Relaxed surfaces of Fe2Ge3O8 (C2/m)

Miller indices refer to the conventional cell with roughly a = 10.3 Å, b = 5.8 Å, c = 5.0 Å, beta = 103.9°. A slab's termination, or an adsorbate's site, needn't be the most stable one. Unless it was free, the lattice is the bulk crystal's, which may come from another functional.

A (100) slab (8 Fe, 12 Ge and 32 O atoms), relaxed in r2SCAN:
52
Lattice="5.7187 0 0 0 9.8074 0 0 0 23.1979" pbc="T T F"
Fe 0 1.108 7.609
Fe 0 6.012 7.609
O 1.569 1.995 8.115
O 4.15 1.995 8.115
O 0 4.173 8.08
O 1.569 6.898 8.115
O 4.15 6.898 8.115
O 0 9.077 8.08
O 2.859 4.397 8.19
O 2.859 9.301 8.19
Ge 2.859 1.103 9.126
Ge 2.859 6.007 9.126
Ge 1.405 3.549 9.167
Ge 4.314 3.549 9.167
Ge 1.405 8.453 9.167
Ge 4.314 8.453 9.167
O 2.859 2.704 10.137
O 2.859 7.608 10.137
O 1.563 0.211 10.236
O 4.156 0.211 10.236
O 0 2.869 10.191
O 1.563 5.115 10.236
O 4.156 5.115 10.236
O 0 7.773 10.191
Fe 0 1.222 11.246
Fe 0 6.126 11.246
Fe 2.859 4.8 11.952
Fe 2.859 9.703 11.952
O 1.296 0.906 12.962
O 4.422 0.906 12.962
O 2.859 3.152 13.007
O 1.296 5.81 12.962
O 4.422 5.81 12.962
O 2.859 8.056 13.007
O 0 3.317 13.061
O 0 8.221 13.061
Ge 1.455 2.472 14.031
Ge 4.264 2.472 14.031
Ge 1.455 7.376 14.031
Ge 4.264 7.376 14.031
Ge 0 0.015 14.072
Ge 0 4.918 14.072
O 0 1.625 15.008
O 0 6.528 15.008
O 2.859 1.848 15.118
O 1.291 4.027 15.082
O 4.428 4.027 15.082
O 2.859 6.752 15.118
O 1.291 8.93 15.082
O 4.428 8.93 15.082
Fe 2.859 0.01 15.589
Fe 2.859 4.913 15.589

A (100) slab with H2O added as an adsorbate (8 Fe, 12 Ge, 2 H and 33 O atoms), relaxed in r2SCAN with the first 28 atoms held:
55
Lattice="5.7187 0 0 0 9.8074 0 0 0 23.1979" pbc="T T F"
Fe 0 1.108 6.359
Fe 0 6.012 6.359
O 0 4.173 6.83
O 0 9.077 6.83
O 1.569 1.995 6.865
O 4.15 1.995 6.865
O 2.859 4.397 6.94
O 1.569 6.898 6.865
O 4.15 6.898 6.865
O 2.859 9.301 6.94
Ge 2.859 1.103 7.876
Ge 1.405 3.549 7.917
Ge 4.314 3.549 7.917
Ge 2.859 6.007 7.876
Ge 1.405 8.453 7.917
Ge 4.314 8.453 7.917
O 2.859 2.704 8.887
O 0 2.869 8.941
O 2.859 7.608 8.887
O 0 7.773 8.941
O 1.563 0.211 8.986
O 4.156 0.211 8.986
O 1.563 5.115 8.986
O 4.156 5.115 8.986
Fe 0 1.222 9.996
Fe 0 6.126 9.996
Fe 2.859 4.8 10.702
Fe 2.859 9.703 10.702
O 1.293 0.902 11.708
O 4.435 0.912 11.712
O 2.869 3.156 11.746
O 1.289 5.803 11.716
O 4.416 5.802 11.718
O 2.846 8.044 11.742
O 0.004 3.303 11.826
O 5.69 8.213 11.802
Ge 5.712 0.003 12.816
Ge 1.479 2.46 12.77
Ge 4.261 2.464 12.786
Ge 5.715 4.914 12.827
Ge 1.443 7.375 12.773
Ge 4.247 7.382 12.78
O 0.023 1.609 13.787
O 2.877 1.838 13.845
O 1.294 4.017 13.837
O 4.435 4.017 13.845
O 5.705 6.527 13.761
O 1.279 8.908 13.804
O 4.378 8.962 13.814
O 2.849 6.75 13.871
Fe 2.862 4.911 14.317
Fe 2.827 9.786 14.544
H 0.888 1.285 15.474
O 1.505 0.774 16.041
H 0.963 0.06 16.394

A (100) slab with NH3 added as an adsorbate (8 Fe, 12 Ge, 3 H, 1 N and 32 O atoms), relaxed in r2SCAN with the first 28 atoms held:
56
Lattice="5.7187 0 0 0 9.8074 0 0 0 23.1979" pbc="T T F"
Fe 0 1.108 6.359
Fe 0 6.012 6.359
O 0 4.173 6.83
O 0 9.077 6.83
O 1.569 1.995 6.865
O 4.15 1.995 6.865
O 2.859 4.397 6.94
O 1.569 6.898 6.865
O 4.15 6.898 6.865
O 2.859 9.301 6.94
Ge 2.859 1.103 7.876
Ge 1.405 3.549 7.917
Ge 4.314 3.549 7.917
Ge 2.859 6.007 7.876
Ge 1.405 8.453 7.917
Ge 4.314 8.453 7.917
O 2.859 2.704 8.887
O 0 2.869 8.941
O 2.859 7.608 8.887
O 0 7.773 8.941
O 1.563 0.211 8.986
O 4.156 0.211 8.986
O 1.563 5.115 8.986
O 4.156 5.115 8.986
Fe 0 1.222 9.996
Fe 0 6.126 9.996
Fe 2.859 4.8 10.702
Fe 2.859 9.703 10.702
O 1.294 0.904 11.705
O 4.436 0.913 11.702
O 1.291 5.804 11.722
O 4.416 5.804 11.721
O 2.845 8.044 11.741
O 2.868 3.162 11.754
O 0.006 3.308 11.832
O 5.695 8.214 11.801
Ge 5.713 0.008 12.814
Ge 1.479 2.454 12.778
Ge 4.263 2.459 12.786
Ge 5.717 4.915 12.829
Ge 1.442 7.382 12.776
Ge 4.249 7.388 12.776
O 0.016 1.611 13.78
O 2.88 1.826 13.841
O 1.295 4.017 13.848
O 5.705 6.53 13.764
O 1.282 8.919 13.803
O 4.379 8.965 13.804
O 4.436 4.019 13.852
O 2.85 6.76 13.877
Fe 2.864 4.918 14.293
Fe 2.834 9.756 14.582
H 0.943 1.215 15.66
N 1.705 0.776 16.185
H 2.179 1.513 16.693
H 1.295 0.135 16.853

A (100) slab with NH3 added as an adsorbate (8 Fe, 12 Ge, 3 H, 1 N and 32 O atoms), relaxed in r2SCAN with the first 28 atoms held:
56
Lattice="5.7187 0 0 0 9.8074 0 0 0 23.1979" pbc="T T F"
Fe 0 1.108 6.359
Fe 0 6.012 6.359
O 0 4.173 6.83
O 0 9.077 6.83
O 1.569 1.995 6.865
O 4.15 1.995 6.865
O 2.859 4.397 6.94
O 1.569 6.898 6.865
O 4.15 6.898 6.865
O 2.859 9.301 6.94
Ge 2.859 1.103 7.876
Ge 1.405 3.549 7.917
Ge 4.314 3.549 7.917
Ge 2.859 6.007 7.876
Ge 1.405 8.453 7.917
Ge 4.314 8.453 7.917
O 2.859 2.704 8.887
O 0 2.869 8.941
O 2.859 7.608 8.887
O 0 7.773 8.941
O 1.563 0.211 8.986
O 4.156 0.211 8.986
O 1.563 5.115 8.986
O 4.156 5.115 8.986
Fe 0 1.222 9.996
Fe 0 6.126 9.996
Fe 2.859 4.8 10.702
Fe 2.859 9.703 10.702
O 1.292 0.907 11.702
O 4.427 0.916 11.691
O 1.298 5.807 11.726
O 4.419 5.813 11.726
O 2.854 8.042 11.739
O 2.859 3.161 11.766
O 0 3.321 11.819
O 0.005 8.215 11.788
Ge 5.708 0.01 12.816
Ge 1.457 2.456 12.778
Ge 4.265 2.459 12.777
Ge 5.717 4.921 12.827
Ge 1.451 7.394 12.771
Ge 4.264 7.405 12.773
O 0.003 1.62 13.759
O 2.867 1.811 13.842
O 1.287 4.015 13.845
O 4.432 4.017 13.845
O 5.717 6.535 13.768
O 1.296 8.94 13.807
O 4.406 8.953 13.788
O 2.858 6.76 13.887
Fe 2.859 4.912 14.274
Fe 2.797 0.041 14.575
H 2.994 7.727 15.85
N 3.187 8.639 16.267
H 4.187 8.666 16.432
H 2.706 8.703 17.154

A (100) slab (8 Fe, 12 Ge and 32 O atoms), relaxed in HSE06+D4 with the first 28 atoms held:
52
Lattice="5.7187 0 0 0 9.8074 0 0 0 23.1979" pbc="T T F"
Fe 0 1.108 6.359
Fe 0 6.012 6.359
O 0 4.173 6.83
O 0 9.077 6.83
O 1.569 1.995 6.865
O 4.15 1.995 6.865
O 2.859 4.397 6.94
O 1.569 6.898 6.865
O 4.15 6.898 6.865
O 2.859 9.301 6.94
Ge 2.859 1.103 7.876
Ge 1.405 3.549 7.917
Ge 4.314 3.549 7.917
Ge 2.859 6.007 7.876
Ge 1.405 8.453 7.917
Ge 4.314 8.453 7.917
O 2.859 2.704 8.887
O 0 2.869 8.941
O 2.859 7.608 8.887
O 0 7.773 8.941
O 1.563 0.211 8.986
O 4.156 0.211 8.986
O 1.563 5.115 8.986
O 4.156 5.115 8.986
Fe 0 1.222 9.996
Fe 0 6.126 9.996
Fe 2.859 4.8 10.702
Fe 2.859 9.703 10.702
O 1.293 0.902 11.703
O 4.426 0.902 11.703
O 2.859 3.138 11.742
O 1.293 5.806 11.703
O 4.426 5.806 11.703
O 2.859 8.041 11.742
O 0 3.31 11.794
O 0 8.214 11.794
Ge 0 0.007 12.799
Ge 1.454 2.467 12.756
Ge 4.265 2.467 12.756
Ge 0 4.911 12.799
Ge 1.454 7.37 12.756
Ge 4.265 7.37 12.756
O 0 1.619 13.725
O 0 6.522 13.725
O 2.859 1.845 13.836
O 1.287 4.018 13.798
O 4.432 4.018 13.798
O 2.859 6.748 13.836
O 1.287 8.921 13.798
O 4.432 8.921 13.798
Fe 2.859 0.002 14.31
Fe 2.859 4.906 14.31

A (100) slab with H2O added as an adsorbate (8 Fe, 12 Ge, 2 H and 33 O atoms), relaxed in HSE06+D4 with the first 28 atoms held:
55
Lattice="5.7187 0 0 0 9.8074 0 0 0 23.1979" pbc="T T F"
Fe 0 1.108 6.359
Fe 0 6.012 6.359
O 0 4.173 6.83
O 0 9.077 6.83
O 1.569 1.995 6.865
O 4.15 1.995 6.865
O 2.859 4.397 6.94
O 1.569 6.898 6.865
O 4.15 6.898 6.865
O 2.859 9.301 6.94
Ge 2.859 1.103 7.876
Ge 1.405 3.549 7.917
Ge 4.314 3.549 7.917
Ge 2.859 6.007 7.876
Ge 1.405 8.453 7.917
Ge 4.314 8.453 7.917
O 2.859 2.704 8.887
O 0 2.869 8.941
O 2.859 7.608 8.887
O 0 7.773 8.941
O 1.563 0.211 8.986
O 4.156 0.211 8.986
O 1.563 5.115 8.986
O 4.156 5.115 8.986
Fe 0 1.222 9.996
Fe 0 6.126 9.996
Fe 2.859 4.8 10.702
Fe 2.859 9.703 10.702
O 1.288 0.896 11.698
O 4.439 0.906 11.703
O 2.869 3.14 11.729
O 1.285 5.797 11.708
O 4.42 5.796 11.711
O 2.848 8.027 11.727
O 0.003 3.294 11.809
O 5.69 8.204 11.786
Ge 1.477 2.453 12.743
Ge 1.444 7.368 12.748
Ge 4.262 2.456 12.76
Ge 5.715 4.904 12.804
Ge 4.249 7.375 12.756
Ge 5.712 9.801 12.792
O 5.706 6.519 13.728
O 0.024 1.6 13.755
O 2.875 1.832 13.808
O 1.29 4.004 13.801
O 4.439 4.005 13.81
O 2.85 6.746 13.839
O 1.276 8.899 13.766
O 4.388 8.948 13.785
Fe 2.862 4.9 14.286
Fe 2.827 9.781 14.505
H 0.876 1.262 15.428
O 1.482 0.755 16.008
H 0.937 0.039 16.346

A (100) slab with NH3 added as an adsorbate (8 Fe, 12 Ge, 3 H, 1 N and 32 O atoms), relaxed in HSE06+D4 with the first 28 atoms held:
56
Lattice="5.7187 0 0 0 9.8074 0 0 0 23.1979" pbc="T T F"
Fe 0 1.108 6.359
Fe 0 6.012 6.359
O 0 4.173 6.83
O 0 9.077 6.83
O 1.569 1.995 6.865
O 4.15 1.995 6.865
O 2.859 4.397 6.94
O 1.569 6.898 6.865
O 4.15 6.898 6.865
O 2.859 9.301 6.94
Ge 2.859 1.103 7.876
Ge 1.405 3.549 7.917
Ge 4.314 3.549 7.917
Ge 2.859 6.007 7.876
Ge 1.405 8.453 7.917
Ge 4.314 8.453 7.917
O 2.859 2.704 8.887
O 0 2.869 8.941
O 2.859 7.608 8.887
O 0 7.773 8.941
O 1.563 0.211 8.986
O 4.156 0.211 8.986
O 1.563 5.115 8.986
O 4.156 5.115 8.986
Fe 0 1.222 9.996
Fe 0 6.126 9.996
Fe 2.859 4.8 10.702
Fe 2.859 9.703 10.702
O 1.29 0.899 11.696
O 4.439 0.907 11.695
O 2.868 3.147 11.739
O 1.288 5.798 11.714
O 4.421 5.797 11.715
O 2.847 8.026 11.725
O 0.006 3.299 11.816
O 5.695 8.204 11.784
Ge 1.478 2.447 12.753
Ge 4.263 2.452 12.762
Ge 5.717 4.904 12.808
Ge 1.443 7.374 12.75
Ge 4.251 7.38 12.753
Ge 5.713 9.806 12.79
O 0.017 1.602 13.749
O 5.707 6.522 13.732
O 2.879 1.823 13.807
O 1.289 4.003 13.815
O 4.441 4.006 13.819
O 2.851 6.756 13.844
O 1.278 8.91 13.766
O 4.391 8.95 13.775
Fe 2.864 4.909 14.254
Fe 2.835 9.751 14.535
H 0.931 1.19 15.592
N 1.681 0.762 16.14
H 2.134 1.504 16.658
H 1.259 0.12 16.798
